Relaxed surfaces of GaIn5As6Zn6Te6 (Pmm2)

Miller indices refer to the conventional cell with roughly a = 8.5 Å, b = 12.8 Å, c = 6.0 Å. A slab's termination, or an adsorbate's site, needn't be the most stable one. Unless it was free, the lattice is the bulk crystal's, which may come from another functional.

A (010) slab (6 As, 1 Ga, 5 In, 6 Te and 6 Zn atoms), relaxed in r2SCAN+rVV10 with the first 8 atoms held:
24
Lattice="6.0463 0 0 0 8.5431 0 0 0 25.0517" pbc="T T F"
As 4.484 4.272 11.415
As 4.614 0 11.511
In 3.038 2.096 11.577
In 3.038 6.447 11.577
Ga 5.974 0 13.581
As 1.348 2.038 13.581
In 5.964 4.272 13.581
As 1.348 6.505 13.581
Te 4.59 0 7.034
Te 4.59 4.272 6.985
Zn 3.343 2.143 7.678
Zn 3.343 6.4 7.678
Te 1.34 2.138 9.296
Zn 5.779 4.272 9.35
Te 1.34 6.405 9.296
Zn 5.807 0 9.381
As 4.571 0 15.608
In 2.99 2.1 15.658
As 4.456 4.272 15.737
In 2.99 6.443 15.658
Zn 0.245 0 17.255
Zn 0.227 4.272 17.282
Te 1.485 2.13 18.074
Te 1.485 6.413 18.074

A (110) slab (24 As, 4 Ga, 20 In, 24 Te and 24 Zn atoms), relaxed in r2SCAN+rVV10:
96
Lattice="12.0926 0 0 0 15.4071 0 0 0 28.559" pbc="T T F"
In 10.369 6.405 7.107
Te 4.85 12.954 7.269
Te 1.479 0.289 7.381
In 3.224 6.567 7.46
Te 6.808 14.932 7.627
As 4.316 2.861 8.185
As 11.261 3.867 8.336
Ga 6.007 4.396 8.581
As 7.617 6.064 8.794
Zn 5.395 10.897 8.81
Zn 2.931 14.196 8.767
As 0.919 5.55 8.946
Zn 0.204 1.688 9.048
As 4.253 8.827 9.245
As 10.331 8.593 9.409
Zn 8.401 13.929 9.382
Zn 5.645 1.225 9.497
Zn 11.957 10.218 9.502
Te 1.512 12.018 10.048
In 2.917 4.141 10.102
In 9.281 4.358 10.102
Te 7.444 11.699 10.211
Te 10.505 14.917 10.442
In 5.938 7.238 10.583
In 11.927 7.021 10.886
Te 4.358 14.783 10.903
Te 7.478 2.324 11.181
In 3.078 9.918 11.332
Te 1.28 2.281 11.416
In 9.186 9.789 11.469
As 4.469 5.383 11.827
Zn 11.817 13.004 11.825
Zn 5.855 12.861 12.037
As 10.473 5.298 12.209
Zn 9.067 0.553 12.377
Zn 2.85 0.599 12.637
As 1.367 8.348 12.59
As 7.323 8.332 12.576
Zn 5.843 3.665 12.864
As 4.559 11.128 13.13
As 10.68 11.22 13.075
Zn 11.899 3.605 13.158
Te 7.466 14.243 13.604
In 3.063 6.64 13.664
Te 1.2 14.256 13.668
In 8.931 6.658 13.778
Te 10.482 1.681 14.292
Te 4.436 1.86 14.267
Ga 5.969 9.46 14.304
Ga 12.015 9.488 14.255
In 2.885 12.29 14.781
Te 7.247 4.693 14.891
In 9.109 12.308 14.895
Te 1.42 4.705 14.955
As 10.605 7.82 15.429
Zn 5.853 15.344 15.401
As 4.634 7.729 15.484
Zn 11.89 15.284 15.695
Zn 8.896 2.942 15.922
As 1.276 10.616 15.983
As 7.413 10.6 15.969
Zn 3.02 2.988 16.182
As 4.427 13.651 16.35
Zn 11.901 6.087 16.522
Zn 5.77 5.945 16.734
As 10.515 13.565 16.732
Te 7.327 1.26 17.143
In 3.14 9.16 17.09
In 9.125 9.03 17.227
Te 1.431 1.217 17.378
Te 10.404 4.165 17.656
In 5.88 11.927 17.673
In 11.984 11.711 17.976
Te 4.459 4.032 18.117
Te 1.397 7.249 18.348
Te 7.558 6.93 18.511
In 3.235 14.59 18.457
In 8.963 14.807 18.457
Zn 11.692 2.316 19.062
Zn 5.911 8.73 19.057
As 4.285 10.356 19.15
Zn 2.355 5.019 19.177
As 10.299 10.122 19.314
Zn 6.25 1.853 19.511
As 6.966 13.399 19.613
Zn 11.441 8.051 19.749
Zn 8.978 4.752 19.792
As 1.57 12.884 19.765
Ga 12.053 14.553 19.978
As 5.215 15.082 20.223
As 10.362 0.68 20.374
Te 0.761 4.016 20.932
In 9.271 12.381 21.099
Te 7.525 3.252 21.178
Te 10.896 5.995 21.29
In 4.323 12.543 21.452

A (232) slab (30 As, 5 Ga, 25 In, 30 Te and 30 Zn atoms), relaxed in r2SCAN+rVV10 with the first 24 atoms held:
120
Lattice="10.4663 0 0 0.0125 29.6106 0 0 0 23.1782" pbc="T T F"
Zn 7.078 12.306 11.448
Zn 7.091 27.122 11.444
Te 0.948 2.501 11.524
As 7.858 7.497 11.472
Te 0.951 17.308 11.521
Te 4.443 27.225 11.548
Zn 0.041 0.037 11.571
Te 7.888 0.033 11.578
Zn 3.585 2.646 11.57
In 0.041 7.435 11.579
In 3.507 9.737 11.601
As 0.897 9.916 11.615
Te 4.441 12.418 11.551
Zn 0.051 14.841 11.574
Te 7.899 14.841 11.573
Zn 3.598 17.449 11.558
As 4.389 19.735 11.586
Ga 0.042 22.237 11.586
As 8.024 22.246 11.57
In 3.449 24.565 11.561
As 4.308 4.96 11.726
In 6.929 5.055 11.694
In 7 19.837 11.734
As 0.828 24.584 11.659
As 0.832 9.995 7.023
As 4.25 12.523 7.018
As 7.819 22.399 7.006
Te 7.769 0.108 7.062
Te 0.814 2.635 7.083
Te 4.362 5.067 7.086
Te 7.837 14.911 7.085
Te 0.844 17.523 7.11
Te 4.387 19.912 7.069
As 1.008 24.798 7.097
As 4.165 27.15 7.097
As 7.672 7.696 7.226
Zn 6.907 20.327 7.746
Zn 10.231 0.395 7.774
Zn 3.281 2.837 7.791
Zn 6.839 5.545 7.811
In 10.209 7.755 7.798
In 3.316 10.223 7.78
In 6.674 12.441 7.83
Zn 10.286 15.27 7.796
Zn 3.321 17.681 7.795
In 10.295 22.551 7.787
In 6.626 27.253 7.822
Ga 3.294 25.029 7.871
Zn 3.656 13.483 9.185
Zn 3.638 28.284 9.204
Zn 0.104 3.821 9.346
In 0.017 10.953 9.337
In 7.094 23.403 9.325
Zn 7.04 1.222 9.353
Te 7.908 3.723 9.361
Ga 7.049 8.635 9.387
Te 0.987 13.638 9.418
Te 4.419 16.041 9.443
Zn 7.052 16.03 9.35
Te 7.921 18.53 9.371
Zn 0.103 18.672 9.381
As 4.431 23.496 9.373
In 0.087 25.737 9.381
Te 0.985 28.438 9.429
Te 4.408 1.232 9.454
As 0.889 6.114 9.456
In 3.508 6.23 9.534
As 4.56 8.645 9.455
In 3.453 21.055 9.496
As 7.859 10.975 9.58
As 0.833 20.98 9.61
As 7.937 25.888 9.552
Te 4.464 16.035 13.65
As 0.924 21.014 13.563
Te 4.46 1.241 13.667
As 7.864 3.645 13.715
As 1.058 6.156 13.675
In 6.966 8.524 13.746
Zn 0.18 11.047 13.66
Te 7.972 11.183 13.687
Te 0.933 13.601 13.721
As 4.391 23.478 13.739
Zn 0.158 25.8 13.678
Te 7.961 25.992 13.704
Te 0.941 28.353 13.691
Zn 7.117 1.323 13.817
Ga 3.557 6.181 13.767
As 4.337 8.527 13.769
Zn 3.557 13.552 13.805
Zn 7.11 16.118 13.83
As 7.822 18.459 13.813
In 3.581 20.988 13.774
In 6.999 23.32 13.766
Zn 3.568 28.364 13.808
In 10.448 18.576 13.935
In 0.006 3.743 13.961
In 10.228 7.628 15.35
Zn 3.393 10.108 15.277
Ga 6.767 20.039 15.304
In 10.13 22.399 15.334
Zn 3.372 24.965 15.291
Zn 10.371 0.466 15.357
In 6.732 5.279 15.377
Zn 6.817 12.787 15.353
Zn 10.397 15.355 15.379
Zn 6.774 27.587 15.362
In 3.15 2.982 15.452
In 3.235 17.787 15.477
As 4.193 5.296 15.983
Te 0.904 10.073 16.034
Te 4.364 12.396 16.017
Te 7.868 0.178 16.053
As 7.762 7.569 16.105
Te 7.896 14.994 16.065
As 4.467 19.993 16.081
As 7.663 22.173 16.082
Te 0.873 24.819 16.051
Te 4.324 27.246 16.06
As 0.727 2.553 16.185
As 0.776 17.454 16.17

A (100) slab (12 As, 2 Ga, 10 In, 12 Te and 12 Zn atoms), relaxed in r2SCAN+rVV10 with the first 24 atoms held:
48
Lattice="6.0463 0 0 0 12.8216 0 0 0 29.3884" pbc="T T F"
In 5.964 0 11.442
As 4.484 2.166 11.442
Zn 5.854 4.16 11.442
Te 4.451 6.411 11.442
Zn 5.854 8.662 11.442
As 4.484 10.656 11.442
In 3.038 2.004 13.617
Te 1.369 4.301 13.58
Zn 2.932 6.411 13.575
Te 1.369 8.521 13.58
In 3.038 10.818 13.617
As 1.348 0 13.675
Ga 5.974 0 15.713
As 4.614 2.07 15.713
Zn 5.865 4.153 15.713
Te 4.445 6.411 15.713
Zn 5.865 8.669 15.713
As 4.614 10.752 15.713
As 1.348 0 17.751
In 3.038 2.004 17.809
Te 1.369 4.301 17.846
Te 1.369 8.521 17.846
In 3.038 10.818 17.809
Zn 2.932 6.411 17.851
As 4.424 2.02 6.956
Te 4.372 6.411 6.987
As 4.424 10.802 6.956
Zn 5.452 4.09 7.616
Zn 5.452 8.732 7.616
Ga 5.549 0 7.695
In 3.062 2.029 9.186
Zn 3.009 6.411 9.186
In 3.062 10.792 9.186
As 1.389 0 9.279
Te 1.394 4.32 9.329
Te 1.394 8.501 9.329
In 6 0 20.009
As 4.553 2.203 19.972
Te 4.466 6.411 20.003
As 4.553 10.619 19.972
Zn 5.942 4.204 20.065
Zn 5.942 8.617 20.065
In 2.619 1.987 21.629
Zn 2.486 6.411 21.615
In 2.619 10.835 21.629
As 1.182 0 22.408
Te 1.227 4.296 22.376
Te 1.227 8.525 22.376

A (010) slab (12 As, 2 Ga, 10 In, 12 Te and 12 Zn atoms), relaxed in r2SCAN+rVV10:
48
Lattice="8.5431 0 0 0 12.0926 0 0 0 27.1616" pbc="T T F"
Te 4.272 7.546 6.986
Te 0 7.556 7.038
Zn 2.146 8.721 7.701
Zn 6.397 8.721 7.701
Te 2.129 4.596 9.052
Te 6.414 4.596 9.052
Te 2.137 10.857 9.212
Te 6.406 10.857 9.212
Zn 0 6.128 9.332
Zn 4.272 6.13 9.298
Zn 4.272 0.028 9.98
Zn 0 12.079 10.006
As 4.272 7.666 11.263
As 0 7.537 11.38
In 2.094 3.228 11.451
In 6.449 3.228 11.451
As 4.272 1.757 11.56
In 2.103 9.099 11.628
In 6.44 9.099 11.628
As 0 1.636 11.67
Ga 0 6.242 13.483
In 4.272 6.253 13.474
As 2.038 4.805 13.567
As 6.505 4.805 13.567
As 2.038 10.852 13.595
As 6.505 10.852 13.595
Ga 0 0.196 13.679
In 4.272 0.207 13.688
In 2.103 3.053 15.534
In 6.44 3.053 15.534
As 0 7.682 15.491
As 4.272 7.803 15.602
In 2.094 9.274 15.711
In 6.449 9.274 15.711
As 0 1.491 15.781
As 4.272 1.62 15.898
Zn 0 6.032 17.155
Zn 4.272 6.074 17.181
Zn 0 0.082 17.83
Zn 4.272 0.084 17.863
Te 2.137 4.811 17.95
Te 6.406 4.811 17.95
Te 2.129 10.642 18.11
Te 6.414 10.642 18.11
Zn 2.146 2.674 19.46
Zn 6.397 2.674 19.46
Te 0 1.509 20.124
Te 4.272 1.499 20.175
